Relaxed structures: P4/nmm TaMoN(001) on I-42d ZnGeP2(110)

9 cells of TaMoN(001) on 2 of ZnGeP2(110), with [120] along [1-11]; the film is strained by +1.1% and −4.4% in the plane and +1.4% along its normal. The learned potential PET-MAD placed the film on the substrate, for up to three pairs of terminations. DFT then relaxed up to 6 Å on each side of the interface, with the rest of the substrate held and the rest of the film rigid, and the same atoms of each slab alone.

The interface (24 Ge, 36 Mo, 36 N, 48 P, 36 Ta and 24 Zn atoms), relaxed in r2SCAN+rVV10:
204
Lattice="6.5786 0 0 2.3926 12.4735 0 0 0 51.2" pbc="T T F"
P 3.183 2.4 6.697
P 7.669 8.637 6.697
P 5.471 5.587 6.935
P 3.377 11.824 6.935
Ge 3.02 0.316 7.422
Zn 5.2 3.268 7.402
Ge 7.506 6.553 7.422
Zn 3.107 9.505 7.402
Zn 2.287 3.079 8.833
Zn 6.773 9.316 8.833
Ge 6.547 0.007 8.924
P 2.269 5.442 8.926
Ge 4.454 6.244 8.924
P 6.754 11.678 8.926
P 6.624 2.339 8.984
P 4.531 8.576 8.984
P 3.331 2.358 10.868
Ge 5.535 3.129 10.881
P 5.54 5.459 10.858
Zn 7.76 6.234 10.888
P 7.817 8.594 10.868
Ge 3.442 9.366 10.881
P 3.447 11.696 10.858
Zn 5.667 12.471 10.888
Zn 0 0 12.794
P 6.625 2.352 12.778
Ge 2.243 3.118 12.794
P 2.271 5.444 12.81
Zn 4.486 6.237 12.794
P 4.532 8.589 12.778
Ge 6.728 9.355 12.794
P 6.756 11.681 12.81
Ge 3.289 0 14.714
P 3.317 2.326 14.698
Zn 5.532 3.118 14.714
P 5.579 5.47 14.73
Ge 1.196 6.237 14.714
P 7.803 8.562 14.698
Zn 3.439 9.355 14.714
P 3.486 11.707 14.73
Ge 0 0 16.635
Zn 2.243 3.118 16.635
P 2.29 5.47 16.619
Ge 4.486 6.237 16.635
Zn 6.728 9.355 16.635
P 6.775 11.707 16.619
P 6.607 2.326 16.651
P 4.514 8.562 16.651
P 5.56 5.444 18.539
P 3.467 11.681 18.539
Zn 3.289 0 18.555
P 3.336 2.352 18.572
Ge 5.532 3.118 18.555
Zn 1.196 6.237 18.555
P 7.822 8.589 18.572
Ge 3.439 9.355 18.555
Zn 0 0 20.476
P 6.625 2.352 20.46
Ge 2.243 3.118 20.476
P 2.271 5.444 20.492
Zn 4.486 6.237 20.476
P 4.532 8.589 20.46
Ge 6.728 9.355 20.476
P 6.756 11.681 20.492
Ge 3.289 0 22.397
P 3.317 2.326 22.381
Zn 5.532 3.118 22.397
P 5.579 5.47 22.413
Ge 1.196 6.237 22.397
P 7.803 8.562 22.381
Zn 3.439 9.355 22.397
P 3.486 11.707 22.413
P 6.532 2.314 24.346
Zn 2.169 3.123 24.291
P 2.323 5.478 24.294
Ge 4.504 6.317 24.281
Zn 6.788 9.383 24.318
P 6.717 11.724 24.339
Ge 8.926 12.462 24.327
P 4.567 8.648 24.371
P 5.645 5.45 26.099
Ge 5.325 3.172 26.151
P 7.962 8.612 26.199
Zn 3.162 0.031 26.273
P 3.142 2.375 26.272
Zn 1.307 6.286 26.26
P 3.332 11.76 26.349
Ge 3.553 9.376 26.373
Zn 4.288 6.273 27.728
Zn 5.943 0.338 27.867
P 6.289 2.691 28.166
Ge 2.038 3.11 28.231
P 4.859 8.471 28.193
Ge 7.17 9.378 28.219
P 2.223 5.47 28.312
P 6.387 11.586 28.268
N 5.174 5.995 30.568
N 2.624 0.496 30.694
N 3.917 3.229 30.671
N 2.487 7.423 30.669
N 3.746 10.215 30.659
N 6.587 1.814 30.783
N 1.234 4.579 30.776
Ta 3.181 5.366 30.832
Ta 4.456 8.168 30.811
N 6.402 8.786 30.757
Ta 8.336 9.445 30.849
N 7.727 11.55 30.792
Ta 4.612 1.126 30.947
Ta 1.991 2.54 30.908
Ta 5.858 3.863 30.852
Ta 7.138 6.639 30.872
Ta 5.73 10.953 30.851
Ta 3.085 12.236 31.044
Mo 5.157 6.015 32.802
Mo 2.505 7.404 32.843
Mo 2.649 0.475 32.877
Mo 6.559 1.872 32.91
Mo 3.908 3.254 32.853
Mo 1.239 4.631 32.888
Mo 6.415 8.783 32.874
Mo 3.769 10.162 32.857
Mo 7.676 11.546 32.912
Mo 4.595 1.175 34.389
Mo 1.942 2.56 34.384
Mo 5.854 3.955 34.379
Mo 3.208 5.331 34.367
Mo 7.113 6.715 34.367
Mo 4.458 8.086 34.368
Mo 8.388 9.478 34.379
Mo 5.718 10.859 34.388
Mo 3.071 12.253 34.38
Ta 2.635 0.476 36.239
Ta 6.556 1.862 36.239
Ta 3.898 3.248 36.239
Ta 1.24 4.634 36.239
Ta 5.161 6.019 36.239
Ta 2.503 7.405 36.239
Ta 6.423 8.791 36.239
Ta 3.765 10.177 36.239
Ta 7.686 11.563 36.239
N 4.595 1.168 36.591
N 1.937 2.554 36.591
N 5.858 3.94 36.591
N 3.2 5.326 36.591
N 7.12 6.712 36.591
N 4.462 8.098 36.591
N 8.383 9.484 36.591
N 5.725 10.87 36.591
N 3.067 12.255 36.591
N 2.635 0.476 38.52
N 6.555 1.862 38.52
N 3.897 3.248 38.52
N 1.239 4.634 38.52
N 5.16 6.02 38.52
N 2.502 7.406 38.52
N 6.423 8.792 38.52
N 3.764 10.178 38.52
N 7.685 11.563 38.52
Ta 4.595 1.169 38.871
Ta 1.937 2.555 38.871
Ta 5.858 3.941 38.871
Ta 3.2 5.327 38.871
Ta 7.121 6.713 38.871
Ta 4.463 8.099 38.871
Ta 8.383 9.485 38.871
Ta 5.725 10.871 38.871
Ta 3.067 12.257 38.871
Mo 2.631 0.472 40.713
Mo 6.552 1.858 40.713
Mo 3.894 3.244 40.713
Mo 1.236 4.63 40.713
Mo 5.156 6.016 40.713
Mo 2.498 7.402 40.713
Mo 6.419 8.788 40.713
Mo 3.761 10.174 40.713
Mo 7.682 11.56 40.713
Mo 4.592 1.166 42.232
Mo 1.935 2.552 42.232
Mo 5.855 3.938 42.232
Mo 3.197 5.324 42.232
Mo 7.118 6.71 42.232
Mo 4.46 8.095 42.232
Mo 8.38 9.481 42.232
Mo 5.723 10.867 42.232
Mo 3.065 12.253 42.232
Ta 2.632 0.472 44.086
Ta 6.552 1.858 44.086
Ta 3.894 3.244 44.086
Ta 1.236 4.63 44.086
Ta 5.157 6.016 44.086
Ta 2.499 7.402 44.086
Ta 6.42 8.788 44.086
Ta 3.761 10.174 44.086
Ta 7.682 11.56 44.086
N 4.592 1.163 44.461
N 1.934 2.549 44.461
N 5.855 3.935 44.461
N 3.197 5.321 44.461
N 7.117 6.707 44.461
N 4.459 8.093 44.461
N 8.38 9.479 44.461
N 5.722 10.865 44.461
N 3.064 12.251 44.461

The strained slab of P4/nmm TaMoN(001) alone (36 Mo, 36 N and 36 Ta atoms), relaxed in r2SCAN+rVV10:
108
Lattice="6.5786 0 0 2.3926 12.4735 0 0 0 26.88" pbc="T T F"
N 2.601 0.537 6.504
N 6.521 1.923 6.504
N 3.863 3.309 6.504
N 1.206 4.695 6.504
N 5.126 6.081 6.504
N 2.468 7.467 6.504
N 6.389 8.853 6.504
N 3.731 10.239 6.504
N 7.652 11.625 6.504
Ta 4.561 1.23 6.899
Ta 1.903 2.617 6.899
Ta 5.824 4.002 6.899
Ta 3.166 5.388 6.899
Ta 7.087 6.774 6.899
Ta 4.428 8.16 6.899
Ta 8.349 9.546 6.899
Ta 5.691 10.932 6.899
Ta 3.033 12.318 6.899
Mo 2.601 0.537 8.73
Mo 6.521 1.923 8.73
Mo 3.863 3.309 8.73
Mo 1.206 4.695 8.73
Mo 5.126 6.081 8.73
Mo 2.468 7.467 8.73
Mo 6.389 8.853 8.73
Mo 3.731 10.239 8.73
Mo 7.652 11.625 8.73
Mo 4.561 1.23 10.272
Mo 1.903 2.616 10.272
Mo 5.824 4.002 10.272
Mo 3.166 5.388 10.272
Mo 7.086 6.774 10.272
Mo 4.428 8.16 10.272
Mo 8.349 9.546 10.272
Mo 5.691 10.932 10.272
Mo 3.033 12.318 10.272
Ta 2.601 0.537 12.124
Ta 6.521 1.923 12.124
Ta 3.863 3.309 12.124
Ta 1.206 4.695 12.124
Ta 5.126 6.081 12.124
Ta 2.468 7.467 12.124
Ta 6.389 8.853 12.124
Ta 3.731 10.239 12.124
Ta 7.652 11.625 12.124
N 4.561 1.23 12.477
N 1.903 2.616 12.477
N 5.823 4.002 12.477
N 3.165 5.388 12.477
N 7.086 6.774 12.477
N 4.428 8.159 12.477
N 8.348 9.546 12.477
N 5.691 10.931 12.477
N 3.033 12.317 12.477
N 2.6 0.538 14.405
N 6.521 1.924 14.405
N 3.863 3.31 14.405
N 1.205 4.696 14.405
N 5.125 6.082 14.405
N 2.467 7.468 14.405
N 6.388 8.853 14.405
N 3.73 10.239 14.405
N 7.651 11.625 14.405
Ta 4.561 1.231 14.756
Ta 1.903 2.617 14.756
Ta 5.824 4.003 14.756
Ta 3.166 5.389 14.756
Ta 7.086 6.775 14.756
Ta 4.428 8.161 14.756
Ta 8.349 9.547 14.756
Ta 5.691 10.933 14.756
Ta 3.033 12.319 14.756
Mo 2.597 0.534 16.599
Mo 6.517 1.92 16.599
Mo 3.859 3.306 16.599
Mo 1.201 4.692 16.599
Mo 5.122 6.078 16.599
Mo 2.464 7.464 16.599
Mo 6.385 8.85 16.599
Mo 3.727 10.236 16.599
Mo 7.647 11.622 16.599
Mo 4.558 1.228 18.118
Mo 1.9 2.614 18.118
Mo 5.821 3.999 18.118
Mo 3.163 5.385 18.118
Mo 7.083 6.771 18.118
Mo 4.425 8.157 18.118
Mo 8.346 9.543 18.118
Mo 5.688 10.929 18.118
Mo 3.03 12.315 18.118
Ta 2.597 0.534 19.971
Ta 6.518 1.92 19.971
Ta 3.86 3.306 19.971
Ta 1.202 4.692 19.971
Ta 5.122 6.078 19.971
Ta 2.464 7.464 19.971
Ta 6.385 8.85 19.971
Ta 3.727 10.236 19.971
Ta 7.648 11.621 19.971
N 4.557 1.225 20.347
N 1.899 2.611 20.347
N 5.82 3.997 20.347
N 3.162 5.383 20.347
N 7.083 6.769 20.347
N 4.425 8.155 20.347
N 8.345 9.541 20.347
N 5.687 10.927 20.347
N 3.03 12.313 20.347
